Relaxed structures: In0.875Ga0.125As/In0.25Al0.75As0.8125Sb0.1875 on In0.625Al0.375As(001)

Each layer is strained to the substrate's lattice, and an alloy is one quasirandom cell.

Bulk In0.25Al0.75As0.8125Sb0.1875, strained in its (001) plane (12 Al, 13 As, 4 In and 3 Sb atoms), relaxed in r2SCAN+rVV10:
32
Lattice="8.3835 0 0 0 8.3835 0 0 0 11.561" pbc="T T T"
In 0.064 4.205 0.616
Al 4.114 4.222 0.592
Al 4.179 8.348 0.701
In 8.38 8.369 0.729
As 2.215 4.312 2.118
As 2.206 8.263 2.141
Sb 6.174 4.196 2.202
As 6.164 8.35 2.221
In 2.231 2.092 3.527
Al 6.129 1.989 3.641
Al 2.153 6.295 3.611
Al 6.245 6.361 3.717
As 0.041 6.239 4.969
Sb 8.327 2.156 5.052
As 4.161 6.319 5.106
As 4.242 2.061 5.202
Al 4.115 4.211 6.459
Al 0.106 4.319 6.521
In 0.012 8.286 6.631
Al 4.181 8.361 6.559
As 2.134 4.212 7.962
Sb 6.275 4.218 7.97
As 2.224 8.373 8.04
As 6.162 8.366 8.05
Al 2.138 2.089 9.355
Al 2.155 6.3 9.369
Al 6.24 2.016 9.451
Al 6.231 6.374 9.466
As 0.02 6.328 10.643
As 0.026 2.056 10.667
As 4.17 6.311 10.83
As 4.155 2.073 10.857

A superlattice of the two layers (17 Al, 43 As, 3 Ga, 28 In and 5 Sb atoms), relaxed in r2SCAN:
96
Lattice="8.3835 0 0 0 8.3835 0 0 0 35.7781" pbc="T T T"
Ga 4.219 4.225 0.716
In 8.378 4.303 0.744
In 0.031 8.277 0.784
In 4.183 8.357 0.753
As 2.209 4.202 2.176
As 6.192 4.233 2.201
As 6.29 8.349 2.289
As 2.114 8.374 2.329
In 2.114 2.135 3.823
In 6.283 2.118 3.767
In 2.137 6.248 3.82
In 6.256 6.269 3.839
As 0.008 6.272 5.339
As 4.225 2.1 5.382
As 8.364 2.107 5.36
As 4.192 6.283 5.408
In 4.222 4.194 6.946
In 8.36 4.205 6.92
In 4.216 8.38 6.946
In 8.362 8.364 6.923
As 2.091 4.186 8.435
As 2.099 0.005 8.464
As 6.299 4.285 8.529
As 6.284 8.283 8.557
In 2.11 2.113 10.001
In 6.279 2.111 9.994
In 2.109 6.269 9.995
Ga 6.281 6.263 9.997
As 8.285 6.278 11.429
As 0 2.096 11.517
As 4.292 6.188 11.48
As 4.197 2.198 11.57
Ga 4.213 4.211 12.984
In 8.37 4.206 13.037
In 4.222 8.364 12.967
In 8.346 8.36 13.017
As 2.22 4.208 14.45
As 6.166 4.175 14.479
As 2.114 8.366 14.49
As 6.26 0.014 14.577
In 2.159 2.089 16.029
In 2.146 6.291 16.047
In 6.213 2.122 16.117
In 6.228 6.259 16.052
As 0.021 2.097 17.543
As 8.376 6.278 17.516
As 4.189 6.308 17.687
As 4.152 2.07 17.763
Al 4.104 4.229 19.001
In 0.067 4.201 19.077
Al 4.196 8.336 19.107
In 8.345 8.365 19.097
As 2.226 4.314 20.543
As 2.189 8.252 20.505
Sb 6.156 4.196 20.618
As 6.162 8.346 20.633
In 2.23 2.072 21.913
Al 6.119 1.987 22.042
Al 2.15 6.305 22.008
Al 6.241 6.361 22.123
Sb 8.324 2.158 23.434
As 0.039 6.241 23.36
As 4.156 6.324 23.501
As 4.234 2.057 23.595
Al 4.11 4.212 24.843
Al 0.105 4.319 24.9
Al 4.179 8.361 24.947
In 0.01 8.291 25.012
As 2.128 4.212 26.337
Sb 6.275 4.218 26.347
As 2.221 8.374 26.416
As 6.16 8.367 26.424
Al 2.135 2.089 27.722
Al 2.15 6.301 27.735
Al 6.239 2.013 27.821
Al 6.231 6.378 27.836
As 0.027 2.044 29.029
As 0.021 6.344 29.007
As 4.15 2.076 29.214
As 4.164 6.311 29.186
In 0.062 4.205 30.508
Al 4.115 4.224 30.505
Al 4.165 8.351 30.607
In 0.009 8.372 30.676
As 2.203 4.318 32.007
Sb 6.187 4.202 32.095
As 2.229 8.275 32.092
As 6.138 8.356 32.118
Al 6.124 1.998 33.524
In 2.248 2.133 33.454
Al 2.156 6.269 33.523
Al 6.244 6.367 33.602
As 0.028 6.31 34.829
Sb 8.313 2.08 34.924
As 4.179 6.21 34.993
As 4.272 2.179 35.101
